Relaxed structures: P-3m1 TiS2(0001) on I-42d CuInSe2(101)

8 cells of TiS2(0001) on 2 of CuInSe2(101), with [1-100] along [010]; the film is strained by −2.1% and −4.9% in the plane and +3.2% along its normal. The learned potential PET-MAD placed the film on the substrate, for up to three pairs of terminations. DFT then relaxed up to 6 Å on each side of the interface, with the rest of the substrate held and the rest of the film rigid, and the same atoms of each slab alone.

The interface (20 Cu, 20 In, 64 S, 40 Se and 32 Ti atoms), relaxed in r2SCAN+rVV10:
176
Lattice="5.7861 0 0 0 12.9748 0 0 0 61.44" pbc="T T F"
Se 1.385 5.8 6.732
Se 4.278 12.288 6.732
Se 4.601 3.359 7.9
Se 1.708 9.846 7.9
In 3.33 1.174 8.108
In 0.437 7.661 8.108
In 2.916 5.156 8.675
In 0.023 11.643 8.675
Se 1.32 0.78 9.635
Se 4.214 7.267 9.635
Cu 5.642 2.715 9.957
Cu 2.749 9.202 9.957
Se 1.292 4.567 10.67
Se 4.185 11.055 10.67
Cu 2.911 0.029 11.299
Cu 0.018 6.517 11.299
Se 4.328 1.921 11.826
Se 1.435 8.408 11.826
In 2.893 3.944 12.621
In 0 10.431 12.621
Se 4.514 5.888 13.268
Se 1.621 12.376 13.268
In 0 1.345 13.916
In 2.893 7.833 13.916
Se 1.446 3.368 14.72
Se 4.34 9.855 14.72
Cu 0 5.234 15.211
Cu 2.893 11.721 15.211
Se 4.165 0.691 15.858
Se 1.272 7.178 15.858
Cu 2.893 2.635 16.505
Cu 0 9.123 16.505
Se 4.34 4.502 16.996
Se 1.446 10.989 16.996
In 0 0.037 17.8
In 2.893 6.524 17.8
Se 1.621 1.981 18.447
Se 4.514 8.469 18.447
In 0 3.926 19.095
In 2.893 10.413 19.095
Se 1.446 5.948 19.898
Se 4.34 12.435 19.898
Cu 2.893 1.327 20.389
Cu 0 7.814 20.389
Se 4.165 3.271 21.037
Se 1.272 9.759 21.037
Cu 2.893 5.216 21.684
Cu 0 11.703 21.684
Se 1.446 0.595 22.175
Se 4.34 7.082 22.175
In 0 2.617 22.979
In 2.893 9.104 22.979
Se 1.621 4.561 23.626
Se 4.514 11.049 23.626
In 2.893 0.018 24.273
In 0 6.506 24.273
Se 4.34 2.041 25.077
Se 1.446 8.528 25.077
Cu 2.893 3.907 25.568
Cu 0 10.395 25.568
Se 4.165 5.851 26.215
Se 1.272 12.339 26.215
Cu 0.014 1.317 26.848
Cu 2.909 7.806 26.855
Se 1.443 3.187 27.337
Se 4.346 9.675 27.331
In 5.749 5.156 28.19
In 2.852 11.634 28.193
Se 4.442 0.663 28.719
Se 1.533 7.16 28.717
In 2.806 2.572 29.499
In 5.78 9.176 29.483
Cu 0.361 0.06 30.188
Se 4.277 4.614 30.311
Cu 3.173 6.71 30.285
Se 1.562 11.043 30.361
Se 1.316 1.802 31.392
Se 4.357 8.337 31.385
Cu 5.612 3.505 31.901
Cu 3.516 9.968 32.843
S 5.481 0.327 34.12
S 5.465 3.577 34.116
S 2.574 5.189 34.134
S 5.489 10.054 34.143
S 2.585 11.669 34.071
S 2.583 1.945 34.171
S 5.45 6.818 34.17
S 2.516 8.382 34.182
Ti 3.578 0.347 35.575
Ti 0.684 1.921 35.614
Ti 3.533 3.566 35.608
Ti 0.659 5.199 35.608
Ti 3.548 6.787 35.638
Ti 0.618 8.413 35.648
Ti 3.525 10.056 35.649
Ti 0.638 11.667 35.594
S 1.651 0.301 37.025
S 4.544 1.935 37.04
S 1.621 3.571 37.05
S 4.528 11.677 37.047
S 4.523 5.162 37.064
S 1.623 6.803 37.075
S 4.501 8.435 37.079
S 1.626 10.069 37.065
S 5.505 0.323 39.983
S 2.612 1.945 39.983
S 5.505 3.567 39.983
S 2.612 5.189 39.983
S 5.505 6.811 39.983
S 2.612 8.432 39.983
S 5.505 10.054 39.983
S 2.612 11.676 39.983
Ti 3.585 0.324 41.437
Ti 0.692 1.946 41.437
Ti 3.585 3.568 41.437
Ti 0.692 5.189 41.437
Ti 3.585 6.811 41.437
Ti 0.692 8.433 41.437
Ti 3.585 10.055 41.437
Ti 0.692 11.677 41.437
S 1.662 0.323 42.891
S 4.555 1.945 42.891
S 1.662 3.567 42.891
S 4.555 5.189 42.891
S 1.662 6.811 42.891
S 4.555 8.432 42.891
S 1.662 10.054 42.891
S 4.555 11.676 42.891
S 5.505 0.323 45.893
S 2.612 1.945 45.893
S 5.505 3.567 45.893
S 2.612 5.189 45.893
S 5.505 6.811 45.893
S 2.612 8.432 45.893
S 5.505 10.054 45.893
S 2.612 11.676 45.893
Ti 3.585 0.324 47.347
Ti 0.692 1.946 47.347
Ti 3.585 3.568 47.347
Ti 0.692 5.189 47.347
Ti 3.585 6.811 47.347
Ti 0.692 8.433 47.347
Ti 3.585 10.055 47.347
Ti 0.692 11.677 47.347
S 1.662 0.323 48.801
S 4.555 1.945 48.801
S 1.662 3.567 48.801
S 4.555 5.189 48.801
S 1.662 6.811 48.801
S 4.555 8.432 48.801
S 1.662 10.054 48.801
S 4.555 11.676 48.801
S 5.54 0.316 51.769
S 2.647 1.937 51.769
S 5.54 3.559 51.769
S 2.647 5.181 51.769
S 5.54 6.803 51.769
S 2.647 8.425 51.769
S 5.54 10.047 51.769
S 2.647 11.668 51.769
Ti 3.618 0.31 53.219
Ti 0.725 1.932 53.219
Ti 3.618 3.554 53.219
Ti 0.725 5.175 53.219
Ti 3.618 6.797 53.219
Ti 0.725 8.419 53.219
Ti 3.618 10.041 53.219
Ti 0.725 11.663 53.219
S 1.699 0.315 54.679
S 4.592 1.937 54.679
S 1.699 3.558 54.679
S 4.592 5.18 54.679
S 1.699 6.802 54.679
S 4.592 8.424 54.679
S 1.699 10.046 54.679
S 4.592 11.668 54.679

The strained slab of P-3m1 TiS2(0001) alone (64 S and 32 Ti atoms), relaxed in r2SCAN+rVV10:
96
Lattice="5.7861 0 0 0 12.9748 0 0 0 33.6" pbc="T T F"
S 5.449 0.339 6.516
S 2.556 1.961 6.517
S 5.449 3.583 6.516
S 2.555 5.205 6.516
S 5.448 6.827 6.513
S 2.554 8.45 6.512
S 5.449 10.072 6.513
S 2.555 11.695 6.515
Ti 3.53 0.337 7.978
Ti 0.638 1.962 7.974
Ti 3.532 3.581 7.977
Ti 0.638 5.207 7.975
Ti 3.531 6.825 7.973
Ti 0.636 8.451 7.974
Ti 3.53 10.069 7.97
Ti 0.636 11.694 7.977
S 1.61 0.341 9.426
S 4.504 1.964 9.426
S 1.609 3.584 9.425
S 4.503 5.207 9.424
S 1.61 6.828 9.423
S 4.503 8.451 9.422
S 1.611 10.07 9.423
S 4.503 11.692 9.425
S 5.485 0.342 12.392
S 2.592 1.964 12.392
S 5.485 3.585 12.392
S 2.592 5.207 12.392
S 5.485 6.829 12.392
S 2.592 8.451 12.392
S 5.485 10.073 12.392
S 2.592 11.695 12.392
Ti 3.565 0.342 13.847
Ti 0.672 1.964 13.847
Ti 3.565 3.586 13.847
Ti 0.672 5.208 13.847
Ti 3.565 6.83 13.847
Ti 0.672 8.451 13.847
Ti 3.565 10.073 13.847
Ti 0.672 11.695 13.847
S 1.642 0.342 15.3
S 4.535 1.964 15.3
S 1.642 3.585 15.3
S 4.535 5.207 15.3
S 1.642 6.829 15.3
S 4.535 8.451 15.3
S 1.642 10.073 15.3
S 4.535 11.695 15.3
S 5.485 0.342 18.302
S 2.592 1.964 18.302
S 5.485 3.585 18.302
S 2.592 5.207 18.302
S 5.485 6.829 18.302
S 2.592 8.451 18.302
S 5.485 10.073 18.302
S 2.592 11.695 18.302
Ti 3.565 0.342 19.756
Ti 0.672 1.964 19.756
Ti 3.565 3.586 19.756
Ti 0.672 5.208 19.756
Ti 3.565 6.83 19.756
Ti 0.672 8.451 19.756
Ti 3.565 10.073 19.756
Ti 0.672 11.695 19.756
S 1.642 0.342 21.21
S 4.535 1.964 21.21
S 1.642 3.585 21.21
S 4.535 5.207 21.21
S 1.642 6.829 21.21
S 4.535 8.451 21.21
S 1.642 10.073 21.21
S 4.535 11.695 21.21
S 5.52 0.334 24.178
S 2.627 1.956 24.178
S 5.52 3.578 24.178
S 2.627 5.2 24.178
S 5.52 6.821 24.178
S 2.627 8.443 24.178
S 5.52 10.065 24.178
S 2.627 11.687 24.178
Ti 3.598 0.328 25.628
Ti 0.705 1.95 25.628
Ti 3.598 3.572 25.628
Ti 0.705 5.194 25.628
Ti 3.598 6.816 25.628
Ti 0.705 8.438 25.628
Ti 3.598 10.06 25.628
Ti 0.705 11.681 25.628
S 1.679 0.333 27.088
S 4.572 1.955 27.088
S 1.679 3.577 27.088
S 4.572 5.199 27.088
S 1.679 6.821 27.088
S 4.572 8.442 27.088
S 1.679 10.064 27.088
S 4.572 11.686 27.088

The interface (20 Cu, 20 In, 64 S, 40 Se and 32 Ti atoms), relaxed in r2SCAN+rVV10:
176
Lattice="5.7861 0 0 0 12.9748 0 0 0 61.44" pbc="T T F"
Se 1.609 2.059 6.577
Se 4.502 8.546 6.577
Cu 0.001 0.68 7.35
Cu 2.894 7.167 7.35
Cu 0.295 3.376 7.945
Cu 3.188 9.863 7.945
Se 1.304 5.729 8.124
Se 4.197 12.217 8.124
In 2.775 1.387 8.768
In 5.669 7.874 8.768
Se 4.431 3.284 9.583
Se 1.538 9.772 9.583
In 2.871 5.309 10.172
In 5.764 11.796 10.172
Se 1.455 0.802 10.974
Se 4.348 7.289 10.974
Cu 0 2.654 11.466
Cu 2.893 9.141 11.466
Se 1.272 4.598 12.114
Se 4.165 11.085 12.114
Cu 2.893 0.055 12.761
Cu 0 6.542 12.761
Se 4.34 1.922 13.252
Se 1.446 8.409 13.252
In 2.893 3.944 14.056
In 0 10.431 14.056
Se 4.514 5.888 14.703
Se 1.621 12.376 14.703
In 0 1.345 15.351
In 2.893 7.833 15.351
Se 1.446 3.368 16.154
Se 4.34 9.855 16.154
Cu 0 5.234 16.645
Cu 2.893 11.721 16.645
Se 4.165 0.691 17.293
Se 1.272 7.178 17.293
Cu 2.893 2.635 17.94
Cu 0 9.123 17.94
Se 4.34 4.502 18.431
Se 1.446 10.989 18.431
In 0 0.037 19.235
In 2.893 6.524 19.235
Se 1.621 1.981 19.882
Se 4.514 8.469 19.882
In 0 3.926 20.529
In 2.893 10.413 20.529
Se 1.446 5.948 21.333
Se 4.34 12.435 21.333
Cu 2.893 1.327 21.824
Cu 0 7.814 21.824
Se 4.165 3.271 22.472
Se 1.272 9.759 22.472
Cu 2.893 5.216 23.119
Cu 0 11.703 23.119
Se 1.446 0.595 23.61
Se 4.34 7.082 23.61
In 0 2.617 24.414
In 2.893 9.104 24.414
Se 1.621 4.561 25.061
Se 4.514 11.049 25.061
In 2.893 0.018 25.708
In 0 6.506 25.708
Se 4.334 2.032 26.51
Se 1.442 8.52 26.512
Cu 2.89 3.91 27.029
Cu 5.78 10.398 27.03
Se 4.183 5.856 27.634
Se 1.29 12.343 27.634
Cu 5.652 1.199 28.375
Cu 2.764 7.688 28.372
Se 1.315 3.147 28.688
Se 4.23 9.619 28.706
In 0.044 5.278 29.619
In 2.943 11.747 29.607
In 3.28 2.733 30.28
In 0.381 9.214 30.343
Se 4.606 0.578 30.431
Se 1.727 7.068 30.434
Se 4.213 4.704 31.495
Se 1.303 11.23 31.486
S 2.815 0.539 34.31
S 5.708 2.168 34.31
S 2.817 3.775 34.328
S 5.73 5.406 34.322
S 2.826 7.025 34.292
S 5.716 8.661 34.278
S 2.833 10.281 34.326
S 5.709 11.909 34.339
Ti 1.863 8.656 35.746
Ti 4.731 0.545 35.782
Ti 1.838 2.165 35.782
Ti 4.743 3.785 35.777
Ti 1.854 5.416 35.772
Ti 4.751 7.028 35.751
Ti 4.743 10.273 35.776
Ti 1.845 11.897 35.786
S 0.867 0.543 37.23
S 3.76 2.17 37.226
S 0.871 3.79 37.223
S 3.77 5.42 37.212
S 0.875 7.04 37.206
S 3.769 8.645 37.208
S 0.875 10.259 37.215
S 3.763 11.897 37.228
S 2.786 0.543 40.158
S 5.679 2.164 40.158
S 2.786 3.786 40.158
S 5.679 5.408 40.158
S 2.786 7.03 40.158
S 5.679 8.652 40.158
S 2.786 10.274 40.158
S 5.679 11.895 40.158
Ti 4.706 0.543 41.612
Ti 1.813 2.165 41.612
Ti 4.706 3.787 41.612
Ti 1.813 5.409 41.612
Ti 4.706 7.03 41.612
Ti 1.813 8.652 41.612
Ti 4.706 10.274 41.612
Ti 1.813 11.896 41.612
S 0.843 0.542 43.066
S 3.736 2.164 43.066
S 0.843 3.786 43.066
S 3.736 5.408 43.066
S 0.843 7.03 43.066
S 3.736 8.652 43.066
S 0.843 10.274 43.066
S 3.736 11.895 43.066
S 2.786 0.543 46.068
S 5.679 2.164 46.068
S 2.786 3.786 46.068
S 5.679 5.408 46.068
S 2.786 7.03 46.068
S 5.679 8.652 46.068
S 2.786 10.274 46.068
S 5.679 11.895 46.068
Ti 4.706 0.543 47.522
Ti 1.813 2.165 47.522
Ti 4.706 3.787 47.522
Ti 1.813 5.409 47.522
Ti 4.706 7.03 47.522
Ti 1.813 8.652 47.522
Ti 4.706 10.274 47.522
Ti 1.813 11.896 47.522
S 0.843 0.542 48.976
S 3.736 2.164 48.976
S 0.843 3.786 48.976
S 3.736 5.408 48.976
S 0.843 7.03 48.976
S 3.736 8.652 48.976
S 0.843 10.274 48.976
S 3.736 11.895 48.976
S 2.751 0.535 51.944
S 5.644 2.157 51.944
S 2.751 3.779 51.944
S 5.644 5.4 51.944
S 2.751 7.022 51.944
S 5.644 8.644 51.944
S 2.751 10.266 51.944
S 5.644 11.888 51.944
Ti 4.673 0.529 53.394
Ti 1.78 2.151 53.394
Ti 4.673 3.773 53.394
Ti 1.78 5.395 53.394
Ti 4.673 7.017 53.394
Ti 1.78 8.638 53.394
Ti 4.673 10.26 53.394
Ti 1.78 11.882 53.394
S 0.805 0.534 54.854
S 3.699 2.156 54.854
S 0.805 3.778 54.854
S 3.699 5.399 54.854
S 0.805 7.021 54.854
S 3.699 8.643 54.854
S 0.805 10.265 54.854
S 3.699 11.887 54.854
